Relaxed surfaces of HfO4Y2S5Zn4 (P-4m2)

Miller indices refer to the conventional cell with roughly a = 3.8 Å, c = 19.0 Å. A slab's termination, or an adsorbate's site, needn't be the most stable one. Unless it was free, the lattice is the bulk crystal's, which may come from another functional.

A (001) slab (2 Hf, 8 O, 10 S, 4 Y and 8 Zn atoms), relaxed in r2SCAN with the first 20 atoms held:
32
Lattice="5.2503 0 0 0 5.2503 0 0 0 34.6718" pbc="T T F"
Zn 3.938 1.313 13.196
Zn 1.313 3.938 13.196
S 0 0 14.659
S 2.625 2.625 14.659
Y 2.625 0 16.303
Y 0 2.625 16.303
O 1.313 1.313 17.515
O 3.938 1.313 17.452
O 1.313 3.938 17.452
O 3.938 3.938 17.515
Hf 0 0 18.724
Hf 2.625 2.625 18.724
O 3.938 1.313 19.933
O 1.313 3.938 19.933
O 1.313 1.313 19.996
O 3.938 3.938 19.996
Y 2.625 0 21.146
Y 0 2.625 21.146
S 0 0 22.789
S 2.625 2.625 22.789
Zn 3.938 1.313 8.716
S 2.455 2.795 8.982
S 0.17 5.08 8.982
Zn 1.313 1.313 10.412
Zn 3.938 3.938 10.412
S 2.632 0.007 11.813
S 5.243 2.618 11.813
Zn 1.313 1.313 24.265
Zn 3.938 3.938 24.265
S 2.797 0.172 25.687
S 5.078 2.453 25.687
Zn 1.313 3.938 25.926

A (116) slab (6 Hf, 24 O, 30 S, 12 Y and 24 Zn atoms), relaxed in r2SCAN with the first 32 atoms held:
96
Lattice="5.2503 0 0 0 24.967 0 0 0 26.5391" pbc="T T F"
S 2.625 13.533 11.724
Y 0 21.878 11.742
Zn 1.313 11.569 11.819
S 2.625 9.668 11.964
O 1.313 20.109 11.995
O 3.938 20.157 12.035
Zn 1.313 7.764 12.109
S 2.625 5.859 12.251
Hf 0 18.343 12.251
Zn 1.313 3.954 12.394
S 2.625 2.051 12.538
O 3.938 16.528 12.467
O 1.313 16.576 12.507
Zn 1.313 0.149 12.684
Y 0 14.808 12.76
S 2.625 23.153 12.779
S 0 11.877 13.76
Y 2.625 20.222 13.779
Zn 3.938 9.913 13.856
S 0 8.011 14.001
O 3.938 18.453 14.032
Zn 3.938 6.108 14.145
O 1.313 18.501 14.072
S 0 4.203 14.288
Hf 2.625 16.687 14.288
Zn 3.938 2.298 14.431
O 1.313 14.872 14.504
O 3.938 14.92 14.544
S 0 0.395 14.575
Zn 3.938 23.46 14.72
Y 2.625 13.152 14.797
S 0 21.496 14.815
S 2.684 12.96 7.664
S 2.395 16.863 7.735
O 1.313 23.275 7.85
Y 0.091 24.869 7.82
O 4.034 23.328 7.893
S 2.707 9.211 8.001
Zn 1.559 14.859 8.068
S 2.75 5.421 8.287
Zn 1.621 11.158 8.399
O 3.963 19.983 8.387
O 1.287 19.978 8.457
Hf 0.003 21.566 8.491
S 2.712 1.485 8.551
Y 5.232 18.19 8.605
Zn 1.668 7.369 8.703
Zn 1.787 3.533 8.992
Y 2.66 23.492 9.577
Zn 3.841 13.252 9.664
S 5.168 15.143 9.707
S 5.214 11.338 9.928
Zn 3.901 9.455 9.968
O 3.933 21.823 10.041
Hf 2.609 19.894 10.106
O 1.306 21.885 10.055
S 5.235 7.532 10.218
Zn 3.935 5.624 10.275
O 1.253 18.21 10.421
O 3.897 18.244 10.41
S 0.022 3.697 10.451
Zn 3.938 1.776 10.626
S 0.024 24.848 10.638
Y 2.596 16.49 10.696
Y 5.222 18.539 15.843
Zn 1.313 8.286 15.913
S 2.649 10.182 15.901
S 2.647 6.365 16.088
O 1.272 16.785 16.129
O 3.878 16.819 16.118
S 2.61 2.53 16.321
Zn 1.31 4.438 16.264
Hf 5.234 15.136 16.433
O 3.931 13.144 16.484
O 1.308 13.206 16.498
Zn 1.276 0.607 16.571
S 2.588 23.691 16.611
S 2.543 19.886 16.832
Zn 1.216 21.777 16.875
Y 0.035 11.537 16.962
Zn 4.412 6.529 17.547
Zn 4.293 2.693 17.836
Y 2.607 16.839 17.934
S 0.087 8.577 17.989
Hf 2.628 13.463 18.048
O 3.912 15.051 18.082
Zn 4.246 23.871 18.14
O 1.338 15.046 18.152
S 0.125 4.642 18.252
S 0.082 0.851 18.538
Zn 4.184 20.17 18.471
O 1.408 11.701 18.646
Y 2.716 10.16 18.719
O 3.939 11.755 18.689
S 5.02 18.166 18.804
S 0.058 22.069 18.876

A (001) slab (1 Hf, 4 O, 5 S, 2 Y and 4 Zn atoms), relaxed in r2SCAN with the first 7 atoms held:
16
Lattice="3.7125 0 0 0 3.7125 0 0 0 33.0286" pbc="T T F"
Zn 1.856 0 11.883
S 0 0 13.271
Zn 0 1.856 14.659
S 1.856 1.856 16.045
Zn 1.856 0 17.429
S 0 0 18.892
Y 1.856 1.856 20.535
S 0 0 7.752
Zn 0 1.856 9.068
S 1.856 1.856 10.546
O 1.856 0 21.74
O 0 1.856 21.784
Hf 0 0 22.948
O 1.856 0 24.225
O 0 1.856 24.267
Y 1.856 1.856 25.368

A (101) slab (3 Hf, 12 O, 15 S, 6 Y and 12 Zn atoms), relaxed in r2SCAN with the first 18 atoms held:
48
Lattice="3.7125 0 0 0 19.7243 0 0 0 25.9557" pbc="T T F"
O 1.856 19.576 11.013
S 1.856 11.189 11.296
S 0 2.595 11.539
Zn 0 12.548 11.557
Zn 1.856 4.032 11.815
Y 1.856 15.599 12.141
O 0 16.728 12.358
S 0 8.115 12.597
O 0 19.165 12.825
Zn 1.856 9.479 12.858
Y 1.856 0.631 13.053
S 0 13.636 13.655
S 1.856 5.041 13.898
Zn 0 6.402 14.159
O 1.856 16.441 14.193
Hf 0 17.628 14.42
O 1.856 18.877 14.66
S 1.856 10.49 14.942
S 1.856 11.959 7.556
O 0 16.5 7.705
S 0 3.012 7.925
Zn 0 12.764 8.443
Y 1.856 15.993 8.458
Zn 1.856 4.186 8.579
S 0 8.816 8.762
Zn 1.856 10.108 9.095
Y 1.856 0.972 9.196
O 0 19.543 9.15
S 0 14.368 10.097
S 1.856 5.742 10.218
Zn 0 7.233 10.336
O 1.856 17.179 10.376
Hf 0 18.343 10.892
S 0 1.946 15.293
Zn 0 11.962 15.321
Zn 1.856 3.396 15.537
Y 1.856 14.854 16.023
O 0 16.23 16.025
Zn 1.856 8.624 16.071
S 0 7.344 16.411
O 0 18.662 16.432
Y 1.856 0.045 16.702
S 0 13.162 17.157
Zn 0 5.311 17.445
S 1.856 4.126 17.766
Hf 0 17.151 17.817
O 1.856 16.078 17.921
O 1.856 18.505 18.346

A (201) slab (6 Hf, 24 O, 30 S, 12 Y and 24 Zn atoms), relaxed in r2SCAN with the first 37 atoms held:
96
Lattice="3.7125 0 0 0 38.921 0 0 0 26.23" pbc="T T F"
Zn 0 13.249 11.049
S 0 34.167 11.189
Y 1.856 16.342 11.346
O 0 17.486 11.455
O 1.856 37.009 11.461
Hf 0 38.213 11.577
O 1.856 0.558 11.698
O 0 19.956 11.692
Y 1.856 21.163 11.808
S 0 3.338 11.964
Zn 1.856 4.795 12.104
S 1.856 25.633 12.236
Zn 0 27.012 12.368
S 0 8.933 12.5
Zn 1.856 10.316 12.633
S 1.856 31.155 12.765
Zn 0 32.532 12.897
S 0 14.529 13.037
Y 1.856 35.625 13.193
O 1.856 17.372 13.309
O 0 36.77 13.303
Hf 0 18.575 13.424
O 0 0.318 13.54
O 1.856 19.841 13.546
Y 1.856 1.525 13.655
S 0 22.621 13.812
Zn 1.856 24.078 13.952
S 1.856 5.995 14.084
Zn 0 7.374 14.216
S 0 28.217 14.348
Zn 1.856 29.599 14.481
S 1.856 11.518 14.613
Zn 0 12.895 14.745
S 0 33.812 14.884
Y 1.856 15.988 15.041
O 0 17.132 15.151
O 1.856 36.655 15.157
O 0 21.256 7.278
O 1.856 36.974 7.789
O 0 17.864 7.893
O 1.856 0.516 7.967
Y 1.856 16.74 7.976
Y 1.856 21.733 8.074
Hf 0 38.303 8.141
S 0 3.623 8.235
S 1.856 25.832 8.327
S 0 9.221 8.582
Zn 1.856 4.816 8.766
S 1.856 31.476 8.927
Zn 0 26.908 8.991
Zn 1.856 10.272 9.256
S 0 15.01 9.321
Y 1.856 35.843 9.606
O 1.856 17.814 9.75
O 1.856 20.228 9.687
Zn 0 32.405 9.741
O 0 36.983 9.672
O 0 0.552 9.819
Y 1.856 1.793 9.794
Hf 0 18.883 9.868
S 0 23.004 10.127
Zn 1.856 24.482 10.233
S 1.856 6.398 10.36
Zn 0 7.811 10.437
S 0 28.546 10.569
Zn 1.856 29.951 10.742
S 1.856 11.885 10.843
Hf 0 37.779 15.242
O 0 19.6 15.347
O 1.856 0.217 15.561
S 0 3.033 15.592
Y 1.856 20.809 15.685
Zn 1.856 4.471 15.854
S 1.856 25.373 15.911
S 0 8.574 16.237
Zn 0 26.742 16.218
Zn 1.856 10.017 16.48
S 0 14.287 16.507
S 1.856 30.849 16.466
Zn 0 32.307 16.779
Hf 0 18.212 16.867
O 1.856 17.071 16.979
O 0 36.839 17
Y 1.856 35.522 17.094
O 1.856 19.464 17.279
Zn 1.856 23.577 17.287
Y 1.856 1.403 17.459
Zn 0 6.675 17.491
S 0 22.346 17.556
Zn 0 12.452 17.795
Zn 1.856 29.003 17.765
S 1.856 5.485 17.932
O 0 0.973 18.242
S 0 27.817 18.236
S 0 33.899 18.321
S 1.856 11.283 18.378

A (100) slab (6 Hf, 24 O, 30 S, 12 Y and 24 Zn atoms), relaxed in r2SCAN with the first 48 atoms held:
96
Lattice="3.7125 0 0 0 38.7435 0 0 0 26.4375" pbc="T T F"
O 0 1.209 11.362
Y 1.856 2.422 11.362
S 1.856 6.912 11.362
Zn 0 8.298 11.362
S 1.856 12.46 11.362
Zn 0 13.843 11.362
Y 1.856 16.95 11.362
O 0 18.1 11.362
O 0 20.581 11.362
Y 1.856 21.793 11.362
S 1.856 26.284 11.362
Zn 0 27.669 11.362
S 1.856 31.832 11.362
Zn 0 33.215 11.362
Y 1.856 36.322 11.362
O 0 37.472 11.362
Hf 0 0 13.219
O 1.856 1.272 13.219
S 0 4.065 13.219
Zn 1.856 5.528 13.219
S 0 9.686 13.219
Zn 1.856 11.074 13.219
S 0 15.307 13.219
O 1.856 18.163 13.219
Hf 0 19.372 13.219
O 1.856 20.644 13.219
S 0 23.437 13.219
Zn 1.856 24.9 13.219
S 0 29.058 13.219
Zn 1.856 30.446 13.219
S 0 34.679 13.219
O 1.856 37.534 13.219
O 0 1.209 15.075
Y 1.856 2.422 15.075
S 1.856 6.912 15.075
Zn 0 8.298 15.075
S 1.856 12.46 15.075
Zn 0 13.843 15.075
Y 1.856 16.95 15.075
O 0 18.1 15.075
O 0 20.581 15.075
Y 1.856 21.793 15.075
S 1.856 26.284 15.075
Zn 0 27.669 15.075
S 1.856 31.832 15.075
Zn 0 33.215 15.075
Y 1.856 36.322 15.075
O 0 37.472 15.075
S 1.856 6.862 7.408
S 1.856 12.34 7.464
O 0 1.039 7.592
O 0 18.316 7.642
Y 1.856 2.103 7.695
Y 1.856 17.22 7.76
Zn 0 7.968 7.987
Zn 0 13.427 8.097
S 0 15.385 9.218
S 0 4.067 9.267
Zn 1.856 5.566 9.351
Zn 1.856 11.089 9.43
S 0 28.92 9.405
S 0 9.683 9.469
O 1.856 20.484 9.502
S 0 23.413 9.477
O 1.856 37.723 9.467
O 1.856 1.391 9.553
O 1.856 18.078 9.568
Hf 0 19.407 9.659
Hf 0 38.663 9.662
Zn 1.856 24.622 9.831
Zn 1.856 30.071 9.944
S 0 34.823 9.879
Zn 1.856 10.699 16.494
Zn 1.856 5.25 16.607
S 0 15.452 16.558
Hf 0 0.035 16.778
Hf 0 19.291 16.775
O 1.856 1.112 16.935
O 1.856 20.763 16.884
O 1.856 37.45 16.87
S 0 4.041 16.96
S 0 9.548 17.032
O 1.856 18.351 16.971
S 0 29.055 16.969
Zn 1.856 30.461 17.008
Zn 1.856 24.938 17.086
S 0 23.439 17.171
S 0 34.756 17.22
Zn 0 32.799 18.34
Zn 0 27.34 18.45
Y 1.856 21.475 18.742
Y 1.856 36.592 18.678
O 0 20.411 18.846
O 0 37.687 18.796
S 1.856 26.234 19.03
S 1.856 31.712 18.973
